Relaxed structures: Pnnm Ti2Se(100) on Pm-3n Mo3Si(110)

2 cells of Ti2Se(100) on 3 of Mo3Si(110), with [001] along [1-10]; the film is strained by +1.1% and +0.7% in the plane and −0.5% along its normal. The learned potential PET-MAD placed the film on the substrate, for up to three pairs of terminations. DFT then relaxed up to 6 Å on each side of the interface, with the rest of the substrate held and the rest of the film rigid, and the same atoms of each slab alone.

The interface (72 Mo, 24 Se, 24 Si and 48 Ti atoms), relaxed in r2SCAN+rVV10:
168
Lattice="0 6.9077 0 -14.6533 0 0 0 0 38.4" pbc="T T F"
Si -12.206 3.529 6.93
Si -7.322 3.529 6.93
Si -2.437 3.529 6.93
Si -14.646 6.836 6.926
Si -9.762 6.836 6.926
Si -4.877 6.836 6.926
Mo -14.648 4.215 7.507
Mo -9.764 4.215 7.507
Mo -4.88 4.215 7.507
Mo -12.206 6.153 7.512
Mo -7.321 6.153 7.512
Mo -2.437 6.153 7.512
Mo -13.429 1.73 8.453
Mo -10.988 1.728 8.452
Mo -8.545 1.73 8.453
Mo -6.103 1.728 8.452
Mo -3.66 1.73 8.453
Mo -1.219 1.728 8.452
Mo -12.209 4.405 9.307
Mo -7.325 4.405 9.307
Mo -2.44 4.405 9.307
Mo -14.651 5.958 9.302
Mo -9.767 5.958 9.302
Mo -4.883 5.958 9.302
Si -12.208 0.011 10.132
Si -7.324 0.011 10.132
Si -2.439 0.011 10.132
Si -14.651 3.447 10.132
Si -9.767 3.447 10.132
Si -4.882 3.447 10.132
Mo -9.768 0.866 10.992
Mo -4.883 0.866 10.992
Mo 0.001 0.866 10.992
Mo -12.209 2.589 10.993
Mo -7.325 2.589 10.993
Mo -2.44 2.589 10.993
Mo -13.432 5.181 11.862
Mo -10.99 5.181 11.862
Mo -8.548 5.181 11.862
Mo -6.106 5.181 11.862
Mo -3.663 5.181 11.862
Mo -1.221 5.181 11.862
Mo -12.211 0.864 12.726
Mo -7.327 0.864 12.726
Mo -2.442 0.864 12.726
Mo -9.769 2.59 12.726
Mo -4.884 2.59 12.726
Mo 0 2.59 12.726
Si -9.769 0 13.589
Si -4.884 0 13.589
Si 0 0 13.589
Si -12.211 3.454 13.589
Si -7.327 3.454 13.589
Si -2.442 3.454 13.589
Mo -4.888 4.322 14.41
Mo -7.342 6.027 14.427
Mo -2.426 6.03 14.429
Mo -14.633 4.327 14.457
Mo -9.78 4.333 14.463
Mo -12.197 6.03 14.465
Mo -13.405 1.736 15.331
Mo -10.985 1.725 15.331
Mo -8.56 1.731 15.307
Mo -6.121 1.728 15.28
Mo -3.651 1.716 15.276
Mo -1.193 1.727 15.296
Mo -2.408 4.291 16.147
Mo -4.911 6.051 16.108
Mo -12.186 4.307 16.237
Mo -7.359 4.313 16.177
Mo -14.599 6.086 16.186
Mo -9.776 6.059 16.242
Si -4.872 3.459 16.904
Si -7.38 0.021 17.004
Si -2.415 0.012 16.985
Si -12.198 0.006 17.083
Si -14.596 3.385 17.077
Si -9.781 3.473 17.083
Mo -4.899 0.883 17.771
Mo -2.41 2.507 17.882
Mo -7.359 2.586 17.921
Mo -9.79 0.903 18.016
Mo 0 0.891 18.01
Mo -12.168 2.577 18.04
Mo -3.665 5.223 18.527
Mo -6.112 5.162 18.564
Mo -1.177 5.161 18.559
Mo -13.348 5.156 18.719
Mo -8.526 5.212 18.846
Mo -10.926 5.199 18.955
Mo -4.827 2.688 19.345
Mo -7.28 0.756 19.543
Mo -12.254 0.752 19.685
Mo -2.587 0.754 19.676
Mo -9.575 2.74 19.705
Ti -14.626 2.606 19.928
Mo -2.253 3.613 20.315
Ti -0.361 6.247 20.723
Se -5.127 0.78 20.916
Se -5.334 4.529 20.936
Ti -9.618 0.506 21.07
Ti -11.804 2.99 21.128
Ti -7.098 2.714 21.49
Ti -9.541 4.526 21.543
Ti -11.93 5.992 21.559
Ti -3.283 6.002 21.565
Ti -7.081 6.136 21.666
Ti -3.805 2.665 21.942
Se -13.625 1.08 21.987
Se -13.781 4.372 22.083
Ti -1.585 1.224 22.462
Ti -1.607 4.232 22.662
Ti -5.025 0.865 23.427
Ti -5.028 4.521 23.434
Se -7.727 0.982 23.48
Se -7.729 4.397 23.53
Ti -11.776 0.975 23.834
Ti -11.771 4.409 23.837
Ti -14.098 6.199 23.927
Ti -14.076 2.686 23.99
Ti -9.597 2.672 24.088
Ti -9.597 6.163 24.063
Ti -3.069 2.684 24.735
Ti -3.049 6.169 24.677
Se -1.124 0.965 25.005
Ti -6.389 2.693 25.067
Se -1.112 4.455 25.084
Ti -6.404 6.152 25.075
Se -11.92 2.691 25.711
Se -11.917 6.151 25.705
Se -4.68 0.964 25.934
Se -4.672 4.43 25.936
Ti -13.675 0.973 26.477
Se -8.458 2.696 26.538
Ti -13.675 4.427 26.477
Se -8.458 6.149 26.538
Ti -10.391 0.971 27.014
Ti -10.391 4.425 27.014
Ti -2.29 0.975 27.312
Ti -2.29 4.429 27.312
Ti -6.884 0.967 27.698
Ti -4.533 2.696 27.743
Ti -6.884 4.421 27.698
Ti -4.533 6.149 27.743
Se -0.342 2.7 27.873
Se -0.342 6.154 27.873
Ti -12.345 2.696 28.359
Ti -12.345 6.15 28.359
Ti -9.17 2.696 28.985
Ti -9.17 6.15 28.985
Ti -2.268 2.7 29.539
Ti -2.268 6.154 29.539
Ti -14.503 0.971 29.698
Se -6.384 2.697 29.683
Ti -14.503 4.425 29.698
Se -6.384 6.151 29.683
Ti -4.447 0.972 29.933
Ti -4.447 4.426 29.933
Ti -11.144 0.972 30.279
Ti -11.144 4.426 30.279
Ti -7.996 0.97 30.659
Ti -7.996 4.424 30.659
Se -13.032 2.699 30.953
Se -13.032 6.153 30.953
Se -2.082 0.971 31.282
Se -2.082 4.425 31.282
Se -9.627 2.697 31.609
Se -9.627 6.151 31.609

The strained slab of Pnnm Ti2Se(100) alone (24 Se and 48 Ti atoms), relaxed in r2SCAN+rVV10:
72
Lattice="0 6.9077 0 -14.6533 0 0 0 0 24" pbc="T T F"
Se -5.439 0.963 6.441
Se -5.439 4.417 6.441
Ti -0.721 2.691 6.774
Ti -0.721 6.145 6.774
Ti -3.646 2.69 7.291
Ti -3.646 6.144 7.291
Ti -11.691 2.691 7.545
Ti -11.691 6.144 7.545
Ti -6.923 2.69 7.732
Ti -6.923 6.144 7.732
Se -13.715 0.964 7.757
Ti -9.533 0.963 7.786
Se -13.715 4.418 7.757
Ti -9.533 4.417 7.786
Ti -1.77 0.964 8.445
Ti -1.77 4.418 8.445
Ti -4.915 0.963 9.093
Ti -4.915 4.417 9.093
Se -7.589 0.963 9.52
Se -7.589 4.416 9.52
Ti -11.78 0.964 9.65
Ti -14.202 2.691 9.694
Ti -11.78 4.418 9.65
Ti -14.202 6.145 9.694
Ti -9.54 2.69 10.005
Ti -9.54 6.144 10.005
Ti -3.008 2.69 10.465
Ti -3.008 6.144 10.465
Se -1.094 0.964 10.898
Se -1.094 4.418 10.898
Ti -6.324 2.689 10.972
Ti -6.324 6.143 10.972
Se -11.892 2.691 11.562
Se -11.892 6.145 11.562
Se -4.588 0.962 11.71
Se -4.588 4.416 11.71
Ti -13.64 0.965 12.323
Ti -13.64 4.419 12.323
Se -8.423 2.688 12.385
Se -8.423 6.142 12.385
Ti -10.356 0.964 12.86
Ti -10.356 4.418 12.86
Ti -2.255 0.968 13.158
Ti -2.255 4.421 13.158
Ti -6.849 0.96 13.544
Ti -6.849 4.414 13.544
Ti -4.498 2.688 13.59
Ti -4.498 6.142 13.59
Se -0.307 2.692 13.72
Se -0.307 6.146 13.72
Ti -12.311 2.688 14.205
Ti -12.311 6.142 14.205
Ti -9.135 2.688 14.832
Ti -9.135 6.142 14.832
Ti -2.233 2.692 15.386
Ti -2.233 6.146 15.386
Ti -14.468 0.964 15.544
Se -6.349 2.69 15.529
Ti -14.468 4.417 15.544
Se -6.349 6.144 15.529
Ti -4.412 0.965 15.779
Ti -4.412 4.418 15.779
Ti -11.109 0.965 16.125
Ti -11.109 4.419 16.125
Ti -7.962 0.962 16.505
Ti -7.962 4.416 16.505
Se -12.997 2.692 16.8
Se -12.997 6.146 16.8
Se -2.047 0.964 17.129
Se -2.047 4.418 17.129
Se -9.592 2.689 17.456
Se -9.592 6.143 17.456

The interface (72 Mo, 24 Se, 24 Si and 48 Ti atoms), relaxed in r2SCAN+rVV10:
168
Lattice="0 6.9077 0 -14.6533 0 0 0 0 38.4" pbc="T T F"
Si -14.646 6.823 6.697
Si -9.762 6.823 6.697
Si -4.877 6.823 6.697
Mo -12.206 6.243 7.395
Mo -7.322 6.243 7.395
Mo -2.437 6.243 7.395
Mo -14.647 4.251 7.458
Mo -9.763 4.251 7.458
Mo -4.878 4.251 7.458
Mo -13.451 1.678 8.328
Mo -10.966 1.677 8.325
Mo -8.566 1.678 8.328
Mo -6.082 1.677 8.325
Mo -3.682 1.678 8.328
Mo -1.197 1.677 8.325
Mo -12.211 4.346 8.966
Mo -7.326 4.346 8.966
Mo -2.442 4.346 8.966
Mo -9.769 5.957 9.121
Mo -4.885 5.957 9.121
Mo 0 5.957 9.121
Si -9.768 3.431 9.966
Si -4.884 3.431 9.966
Si 0 3.431 9.966
Si -12.21 6.879 9.976
Si -7.326 6.879 9.976
Si -2.441 6.879 9.976
Mo -9.768 0.858 10.829
Mo -4.884 0.858 10.829
Mo 0 0.858 10.829
Mo -12.21 2.606 10.789
Mo -7.326 2.606 10.789
Mo -2.442 2.606 10.789
Mo -13.43 5.163 11.674
Mo -10.996 5.164 11.675
Mo -8.546 5.163 11.674
Mo -6.111 5.164 11.675
Mo -3.661 5.163 11.674
Mo -1.227 5.164 11.675
Mo -12.211 0.864 12.529
Mo -7.327 0.864 12.529
Mo -2.442 0.864 12.529
Mo -9.769 2.59 12.529
Mo -4.884 2.59 12.529
Mo 0 2.59 12.529
Si -9.769 0 13.393
Si -4.884 0 13.393
Si 0 0 13.393
Si -12.211 3.454 13.393
Si -7.327 3.454 13.393
Si -2.442 3.454 13.393
Mo -9.769 4.317 14.256
Mo -4.884 4.317 14.256
Mo 0 4.317 14.256
Mo -12.211 6.044 14.256
Mo -7.327 6.044 14.256
Mo -2.442 6.044 14.256
Mo -13.421 1.723 15.113
Mo -10.973 1.723 15.111
Mo -8.555 1.72 15.113
Mo -6.11 1.722 15.107
Mo -3.665 1.715 15.112
Mo -1.209 1.725 15.117
Mo -4.889 6.05 15.947
Mo -12.19 4.312 15.981
Mo -7.335 4.323 15.986
Mo -2.431 4.285 15.961
Mo -9.767 6.036 16.002
Mo -14.639 6.091 15.985
Si -2.438 0.053 16.837
Si -14.627 3.434 16.78
Si -4.883 3.436 16.8
Si -12.216 0.01 16.86
Si -9.759 3.461 16.889
Si -7.34 6.904 16.858
Mo -4.881 0.873 17.671
Mo -12.166 2.492 17.673
Mo -7.347 2.513 17.666
Mo -2.441 2.524 17.733
Mo -9.773 0.841 17.772
Mo -0.013 0.909 17.84
Mo -3.67 5.181 18.398
Mo -1.231 5.197 18.372
Mo -13.392 5.224 18.498
Mo -6.092 5.168 18.452
Mo -8.543 5.244 18.64
Mo -10.938 5.262 18.624
Mo -4.79 2.689 19.337
Mo -14.534 2.937 19.346
Mo -12.304 0.761 19.549
Mo -7.302 0.754 19.479
Mo -9.795 2.558 19.492
Mo -2.605 0.706 19.602
Si -7.54 3.43 19.984
Si -12.063 3.498 19.965
Si -2.33 3.583 20.145
Ti -0.51 5.669 20.846
Ti -9.773 0.138 20.869
Se -5.202 0.495 20.857
Ti -0.73 1.842 21.298
Se -5.419 4.024 21.295
Ti -3.497 5.61 21.403
Ti -9.709 4.099 21.514
Ti -12.112 5.604 21.52
Ti -7.201 5.74 21.598
Ti -11.968 2.064 21.932
Ti -3.689 2.222 21.924
Ti -7.013 2.101 22.007
Se -13.807 0.31 22.4
Se -13.928 3.821 22.361
Ti -1.875 0.283 22.844
Ti -1.854 3.941 22.828
Ti -5.078 0.374 23.494
Se -7.809 0.379 23.706
Se -7.869 3.878 23.697
Ti -5.109 3.895 23.666
Ti -11.889 0.353 24.098
Ti -11.897 3.837 24.052
Ti -14.264 2.085 24.226
Ti -14.275 5.532 24.235
Ti -9.713 5.601 24.209
Ti -9.691 2.116 24.294
Ti -3.193 2.124 24.864
Ti -3.191 5.574 24.878
Se -1.27 0.382 25.292
Ti -6.526 2.11 25.283
Se -1.278 3.83 25.289
Ti -6.526 5.584 25.273
Se -12.051 2.107 25.931
Se -12.063 5.554 25.933
Se -4.798 0.387 26.091
Se -4.812 3.842 26.153
Ti -13.817 0.38 26.691
Ti -13.817 3.834 26.691
Se -8.6 2.111 26.752
Se -8.6 5.565 26.752
Ti -10.533 0.382 27.228
Ti -10.533 3.836 27.228
Ti -2.432 0.378 27.526
Ti -2.432 3.832 27.526
Ti -7.026 0.386 27.912
Ti -7.026 3.839 27.912
Ti -4.675 2.111 27.957
Ti -4.675 5.565 27.957
Se -0.484 2.107 28.087
Se -0.484 5.561 28.087
Ti -12.487 2.111 28.573
Ti -12.487 5.565 28.573
Ti -9.312 2.111 29.199
Ti -9.312 5.565 29.199
Ti -2.41 2.107 29.753
Ti -2.41 5.561 29.753
Ti -14.645 0.382 29.912
Se -6.526 2.109 29.897
Ti -14.645 3.836 29.912
Se -6.526 5.563 29.897
Ti -4.588 0.381 30.147
Ti -4.588 3.835 30.147
Ti -11.286 0.381 30.493
Ti -11.286 3.834 30.493
Ti -8.138 0.383 30.873
Ti -8.138 3.837 30.873
Se -13.174 2.108 31.167
Se -13.174 5.561 31.167
Se -2.224 0.382 31.496
Se -2.224 3.835 31.496
Se -9.769 2.11 31.823
Se -9.769 5.564 31.823

The interface (72 Mo, 24 Se, 24 Si and 48 Ti atoms), relaxed in r2SCAN+rVV10:
168
Lattice="0 6.9077 0 -14.6533 0 0 0 0 38.4" pbc="T T F"
Mo -14.621 4.108 6.896
Mo -9.736 4.108 6.896
Mo -4.852 4.108 6.896
Mo -12.185 6.247 6.9
Mo -7.301 6.247 6.9
Mo -2.416 6.247 6.9
Mo -13.436 1.72 7.756
Mo -10.991 1.735 7.758
Mo -8.551 1.72 7.756
Mo -6.106 1.735 7.758
Mo -3.667 1.72 7.756
Mo -1.222 1.735 7.758
Mo -12.211 4.37 8.346
Mo -7.326 4.37 8.346
Mo -2.442 4.37 8.346
Mo -9.769 5.992 8.345
Mo -4.885 5.992 8.345
Mo 0 5.992 8.345
Si -12.21 0.001 9.365
Si -7.325 0.001 9.365
Si -2.441 0.001 9.365
Si -14.651 3.455 9.366
Si -9.767 3.455 9.366
Si -4.882 3.455 9.366
Mo -9.769 0.836 10.175
Mo -4.884 0.836 10.175
Mo 0 0.836 10.175
Mo -12.21 2.617 10.175
Mo -7.325 2.617 10.175
Mo -2.441 2.617 10.175
Mo -13.434 5.18 11.022
Mo -10.991 5.18 11.023
Mo -8.549 5.18 11.022
Mo -6.107 5.18 11.023
Mo -3.665 5.18 11.022
Mo -1.222 5.18 11.023
Mo -12.211 0.864 11.889
Mo -7.327 0.864 11.889
Mo -2.442 0.864 11.889
Mo -9.769 2.59 11.889
Mo -4.884 2.59 11.889
Mo 0 2.59 11.889
Si -9.769 0 12.752
Si -4.884 0 12.752
Si 0 0 12.752
Si -12.211 3.454 12.752
Si -7.327 3.454 12.752
Si -2.442 3.454 12.752
Mo -9.769 4.317 13.615
Mo -4.884 4.317 13.615
Mo 0 4.317 13.615
Mo -12.211 6.044 13.615
Mo -7.327 6.044 13.615
Mo -2.442 6.044 13.615
Mo -10.995 1.727 14.446
Mo -13.444 1.716 14.458
Mo -8.541 1.735 14.453
Mo -6.099 1.732 14.475
Mo -3.653 1.73 14.477
Mo -1.222 1.725 14.476
Mo -12.224 4.309 15.304
Mo -7.321 4.305 15.336
Mo -9.761 6.041 15.306
Mo -4.873 6.051 15.337
Mo -0.013 6.065 15.345
Mo -2.428 4.321 15.368
Si -7.313 0.036 16.216
Si -2.436 0.012 16.248
Si -4.862 3.445 16.215
Si -0.015 3.437 16.238
Si -9.759 3.458 16.18
Si -12.219 6.897 16.18
Mo -9.755 0.942 16.953
Mo -12.249 2.508 16.979
Mo -14.651 0.915 17.095
Mo -4.891 0.945 17.064
Mo -2.406 2.521 17.105
Mo -7.318 2.556 17.096
Mo -10.972 5.178 17.789
Mo -6.093 5.186 17.839
Mo -13.433 5.166 17.872
Mo -8.526 5.189 17.887
Mo -3.654 5.184 17.915
Mo -1.212 5.133 17.975
Mo -12.223 0.708 18.785
Mo -9.8 2.729 18.765
Mo -2.398 0.698 18.933
Mo -4.895 2.773 18.895
Mo -7.283 0.721 18.987
Si -9.705 0.145 19.235
Mo -0.064 2.606 19.202
Si -12.368 3.323 19.269
Si -4.775 0.153 19.419
Si -14.63 -0.001 19.468
Si -2.452 3.417 19.501
Si -7.485 3.394 19.61
Ti -6.108 5.312 20.676
Ti -13.397 5.196 20.88
Se -10.748 3.474 21.017
Ti -9.002 5.33 20.964
Ti -3.043 5.557 20.991
Se -11.392 6.765 21.044
Ti -6.121 1.787 21.087
Ti -9.006 1.702 21.308
Ti -3.083 1.829 21.433
Ti -12.927 1.874 21.54
Ti -0.813 3.62 21.653
Ti -0.759 0.338 21.797
Se -4.774 3.683 22.122
Se -4.814 0.071 22.298
Ti -7.455 0.012 22.634
Ti -7.448 3.675 22.568
Ti -10.608 0.141 23.332
Ti -10.613 3.582 23.392
Se -13.363 3.678 23.409
Se -13.409 0.195 23.565
Ti -2.817 0.15 23.848
Ti -2.845 3.618 23.826
Ti -5.183 1.913 24.033
Ti -5.198 5.29 24.068
Ti -0.629 5.352 24.113
Ti -0.624 1.922 24.158
Ti -8.759 1.883 24.653
Ti -8.759 5.331 24.667
Ti -12.097 1.91 25.048
Se -6.85 0.165 25.09
Se -6.858 3.594 25.07
Ti -12.088 5.349 25.073
Se -2.966 1.894 25.719
Se -2.976 5.34 25.715
Se -10.373 0.169 25.902
Se -10.371 3.615 25.922
Ti -4.728 0.168 26.482
Se -14.164 1.89 26.544
Ti -4.728 3.621 26.482
Se -14.164 5.344 26.544
Ti -1.443 0.166 27.019
Ti -1.443 3.62 27.019
Ti -7.996 0.17 27.317
Ti -7.996 3.624 27.317
Ti -12.59 0.162 27.703
Ti -10.239 1.89 27.748
Ti -12.59 3.616 27.703
Ti -10.239 5.344 27.748
Se -6.048 1.895 27.878
Se -6.048 5.349 27.878
Ti -3.398 1.891 28.364
Ti -3.398 5.344 28.364
Ti -0.222 1.891 28.99
Ti -0.222 5.345 28.99
Ti -7.974 1.895 29.544
Ti -7.974 5.349 29.544
Ti -5.555 0.166 29.703
Se -12.09 1.892 29.688
Ti -5.555 3.62 29.703
Se -12.09 5.346 29.688
Ti -10.152 0.167 29.938
Ti -10.152 3.621 29.938
Ti -2.196 0.167 30.284
Ti -2.196 3.621 30.284
Ti -13.702 0.165 30.664
Ti -13.702 3.619 30.664
Se -4.085 1.894 30.959
Se -4.085 5.348 30.959
Se -7.788 0.166 31.287
Se -7.788 3.62 31.287
Se -0.679 1.892 31.614
Se -0.679 5.346 31.614
